Relaxed surfaces of LaMn6Ge4Sn2 (P6/mmm)

Miller indices refer to the conventional cell with roughly a = 5.4 Å, c = 8.5 Å. A slab's termination, or an adsorbate's site, needn't be the most stable one. Unless it was free, the lattice is the bulk crystal's, which may come from another functional.

A (0001) slab (8 Ge, 2 La, 12 Mn and 4 Sn atoms, net moment 0.3 μB), relaxed in r2SCAN with the first 13 atoms held:
26
Lattice="5.5903 0 0 2.7952 4.9459 0 0 0 31.3799" pbc="T T F"
Sn 2.795 1.704 6.347
Sn 5.59 3.242 6.347
Ge 0 0 7.83
Mn 2.795 0 8.707
Mn 1.398 2.473 8.78
Mn 4.193 2.473 8.78
La 0 0 10.829
Ge 2.795 1.688 10.829
Ge 5.59 3.258 10.829
Mn 2.795 0 12.802
Mn 1.398 2.473 12.823
Mn 4.193 2.473 12.823
Ge 0 0 13.791
Sn 2.795 1.601 15.1
Sn 5.59 3.345 15.1
Ge 0 0 16.381
Mn 2.795 0 17.414
Mn 1.398 2.473 17.376
Mn 4.193 2.473 17.376
La 0 0 19.282
Ge 2.795 1.707 19.39
Ge 5.59 3.239 19.39
Mn 2.795 0 21.461
Mn 1.398 2.473 21.475
Mn 4.193 2.473 21.475
Ge 0 0 22.267

A (0001) slab (8 Ge, 2 La, 12 Mn and 4 Sn atoms, net moment 0.4 μB), relaxed in r2SCAN with the first 13 atoms held:
26
Lattice="5.5903 0 0 2.7952 4.9459 0 0 0 31.3799" pbc="T T F"
Ge 0 0 6.626
Mn 2.795 0 7.44
Mn 1.398 2.473 7.428
Mn 4.193 2.473 7.428
Ge 2.795 1.704 9.514
Ge 5.59 3.242 9.514
La 0 0 9.606
Mn 2.795 0 11.505
Mn 1.398 2.473 11.526
Mn 4.193 2.473 11.526
Ge 0 0 12.494
Sn 2.795 1.603 13.791
Sn 5.59 3.343 13.791
Ge 0 0 15.087
Mn 2.795 0 16.087
Mn 1.398 2.473 16.072
Mn 4.193 2.473 16.072
La 0 0 18.02
Ge 2.795 1.655 18.085
Ge 5.59 3.291 18.085
Mn 1.398 2.473 20.111
Mn 4.193 2.473 20.111
Mn 2.795 0 20.197
Ge 0 0 21.027
Sn 2.795 1.698 22.544
Sn 5.59 3.248 22.544

A (0001) slab with N added as an adsorbate (24 Ge, 6 La, 36 Mn, 1 N and 12 Sn atoms, net moment 1.4 μB), relaxed in r2SCAN with the first 39 atoms held:
79
Lattice="8.3855 4.9459 0 -8.3855 4.9459 0 0 0 31.3799" pbc="T T F"
Sn -2.795 1.704 6.347
Sn 2.795 1.704 6.347
Sn 0 3.242 6.347
Sn 0 6.65 6.347
Sn -2.795 8.188 6.347
Sn 2.795 8.188 6.347
Ge 0 0 7.83
Ge -2.795 4.946 7.83
Ge 2.795 4.946 7.83
Mn -5.59 4.946 8.707
Mn 0 4.946 8.707
Mn 5.59 4.946 8.707
Mn -4.193 2.473 8.78
Mn -1.398 2.473 8.78
Mn 1.398 2.473 8.78
Mn 4.193 2.473 8.78
Mn -1.398 7.419 8.78
Mn 1.398 7.419 8.78
La 0 0 10.829
Ge -2.795 1.688 10.829
Ge 2.795 1.688 10.829
Ge 0 3.258 10.829
La -2.795 4.946 10.829
La 2.795 4.946 10.829
Ge 0 6.634 10.829
Ge -2.795 8.204 10.829
Ge 2.795 8.204 10.829
Mn -4.193 2.473 12.823
Mn -1.398 2.473 12.823
Mn 1.398 2.473 12.823
Mn 4.193 2.473 12.823
Mn -5.59 4.946 12.802
Mn 0 4.946 12.802
Mn 5.59 4.946 12.802
Mn -1.398 7.419 12.823
Mn 1.398 7.419 12.823
Ge 0 0 13.791
Ge -2.795 4.946 13.791
Ge 2.795 4.946 13.791
Sn -5.625 3.349 15.092
Sn 0.035 3.35 15.092
Sn 5.59 3.329 15.102
Sn 5.59 6.536 15.083
Sn -5.592 6.553 15.106
Sn 0.002 6.552 15.106
Ge -0.009 0.014 16.374
Ge -2.795 4.929 16.39
Ge 2.804 4.959 16.376
Mn -4.203 2.502 17.306
Mn -1.387 2.502 17.305
Mn 1.407 2.481 17.406
Mn -5.582 4.942 17.405
Mn -0.008 4.942 17.407
Mn 5.59 4.947 17.364
Mn -4.185 7.402 17.396
Mn -1.405 7.401 17.395
Mn 1.389 7.426 17.406
La -0.001 0.005 19.29
Ge -2.794 1.699 19.268
La -2.795 4.948 19.326
La 2.796 4.952 19.293
Ge 2.811 1.675 19.393
Ge -0.042 3.237 19.39
Ge 5.59 3.349 19.361
Ge -0.017 6.622 19.395
Ge 2.836 8.186 19.389
Mn -1.42 2.289 21.357
Mn 4.177 2.622 21.415
Mn 4.218 7.249 21.353
Mn -1.383 7.574 21.42
Mn 1.373 2.402 21.454
Mn -5.479 4.925 21.513
Mn -0.109 4.922 21.513
Mn 1.423 7.353 21.454
Ge 2.542 4.643 22.29
Mn 5.575 4.822 22.263
Ge -2.795 5.596 22.272
Ge 0.254 9.6 22.287
N -2.799 1.767 22.424

A (0001) slab (24 Ge, 6 La, 36 Mn and 12 Sn atoms, net moment 0.7 μB), relaxed in r2SCAN with the first 39 atoms held:
78
Lattice="8.3855 4.9459 0 -8.3855 4.9459 0 0 0 31.3799" pbc="T T F"
Sn -2.795 1.704 6.347
Sn 2.795 1.704 6.347
Sn 0 3.242 6.347
Sn 0 6.65 6.347
Sn -2.795 8.188 6.347
Sn 2.795 8.188 6.347
Ge 0 0 7.83
Ge -2.795 4.946 7.83
Ge 2.795 4.946 7.83
Mn -5.59 4.946 8.707
Mn 0 4.946 8.707
Mn 5.59 4.946 8.707
Mn -4.193 2.473 8.78
Mn -1.398 2.473 8.78
Mn 1.398 2.473 8.78
Mn 4.193 2.473 8.78
Mn -1.398 7.419 8.78
Mn 1.398 7.419 8.78
La 0 0 10.829
Ge -2.795 1.688 10.829
Ge 2.795 1.688 10.829
Ge 0 3.258 10.829
La -2.795 4.946 10.829
La 2.795 4.946 10.829
Ge 0 6.634 10.829
Ge -2.795 8.204 10.829
Ge 2.795 8.204 10.829
Mn -4.193 2.473 12.823
Mn -1.398 2.473 12.823
Mn 1.398 2.473 12.823
Mn 4.193 2.473 12.823
Mn -5.59 4.946 12.802
Mn 0 4.946 12.802
Mn 5.59 4.946 12.802
Mn -1.398 7.419 12.823
Mn 1.398 7.419 12.823
Ge 0 0 13.791
Ge -2.795 4.946 13.791
Ge 2.795 4.946 13.791
Sn -5.59 3.342 15.101
Sn 0 3.342 15.101
Sn 5.59 3.336 15.098
Sn -5.587 6.552 15.102
Sn -0.002 6.551 15.102
Sn 5.591 6.554 15.096
Ge -2.794 4.943 16.402
Ge 2.799 4.946 16.364
Ge 8.383 4.946 16.364
Mn -4.189 2.48 17.377
Mn -1.401 2.48 17.377
Mn 1.401 2.479 17.384
Mn -5.579 4.948 17.403
Mn -0.01 4.948 17.403
Mn 5.591 4.946 17.375
Mn -4.185 7.401 17.383
Mn -1.405 7.4 17.382
Mn 1.395 7.425 17.384
La -8.368 4.95 19.256
La -2.795 4.92 19.347
La 2.778 4.95 19.256
Ge -2.794 1.677 19.377
Ge 2.807 1.706 19.393
Ge -0.01 3.263 19.395
Ge -0.011 6.652 19.393
Ge -2.794 8.207 19.356
Ge 2.806 8.209 19.395
Mn -1.339 2.323 21.432
Mn 1.4 2.493 21.434
Mn 5.59 4.935 21.44
Mn 4.136 7.271 21.431
Mn 1.397 7.438 21.433
Mn 4.174 2.587 21.468
Mn -5.538 4.969 21.516
Mn -0.051 4.969 21.516
Mn -1.376 7.535 21.469
Ge 2.791 4.926 22.244
Ge 0.008 9.873 22.244
Ge -2.794 5.472 22.303

A (0001) slab with O added as an adsorbate (24 Ge, 6 La, 36 Mn, 1 O and 12 Sn atoms, net moment 0.5 μB), relaxed in r2SCAN with the first 39 atoms held:
79
Lattice="8.3855 4.9459 0 -8.3855 4.9459 0 0 0 31.3799" pbc="T T F"
Sn -2.795 1.704 6.347
Sn 2.795 1.704 6.347
Sn 0 3.242 6.347
Sn 0 6.65 6.347
Sn -2.795 8.188 6.347
Sn 2.795 8.188 6.347
Ge 0 0 7.83
Ge -2.795 4.946 7.83
Ge 2.795 4.946 7.83
Mn -5.59 4.946 8.707
Mn 0 4.946 8.707
Mn 5.59 4.946 8.707
Mn -4.193 2.473 8.78
Mn -1.398 2.473 8.78
Mn 1.398 2.473 8.78
Mn 4.193 2.473 8.78
Mn -1.398 7.419 8.78
Mn 1.398 7.419 8.78
La 0 0 10.829
Ge -2.795 1.688 10.829
Ge 2.795 1.688 10.829
Ge 0 3.258 10.829
La -2.795 4.946 10.829
La 2.795 4.946 10.829
Ge 0 6.634 10.829
Ge -2.795 8.204 10.829
Ge 2.795 8.204 10.829
Mn -4.193 2.473 12.823
Mn -1.398 2.473 12.823
Mn 1.398 2.473 12.823
Mn 4.193 2.473 12.823
Mn -5.59 4.946 12.802
Mn 0 4.946 12.802
Mn 5.59 4.946 12.802
Mn -1.398 7.419 12.823
Mn 1.398 7.419 12.823
Ge 0 0 13.791
Ge -2.795 4.946 13.791
Ge 2.795 4.946 13.791
Sn -5.625 3.347 15.088
Sn 0.035 3.347 15.088
Sn 5.59 3.336 15.105
Sn 5.591 6.528 15.079
Sn -5.598 6.552 15.105
Sn 0.008 6.551 15.105
Ge -0.008 0.01 16.388
Ge -2.795 4.935 16.372
Ge 2.804 4.956 16.39
Mn -4.212 2.49 17.292
Mn -1.378 2.491 17.292
Mn 1.41 2.492 17.406
Mn -5.593 4.938 17.402
Mn 0.005 4.938 17.404
Mn 5.59 4.95 17.387
Mn -4.191 7.403 17.39
Mn -1.4 7.402 17.39
Mn 1.385 7.437 17.408
Ge -2.795 1.765 19.273
La -2.794 4.956 19.285
La 2.832 4.958 19.328
La 8.349 4.956 19.324
Ge 2.795 1.668 19.383
Ge -0.045 3.225 19.398
Ge 5.59 3.303 19.365
Ge -0.001 6.615 19.387
Ge 2.842 8.174 19.397
Mn -4.141 2.502 21.448
Mn -1.442 2.481 21.448
Mn 4.187 2.537 21.43
Mn -1.395 7.488 21.435
Mn 1.365 2.365 21.464
Mn -5.552 4.93 21.481
Mn -0.038 4.927 21.484
Mn 1.429 7.32 21.464
Mn 5.577 4.815 22.218
Ge -2.8 5.388 22.25
Ge 2.562 4.531 22.313
Ge 0.233 9.495 22.309
O -2.798 1.723 22.576
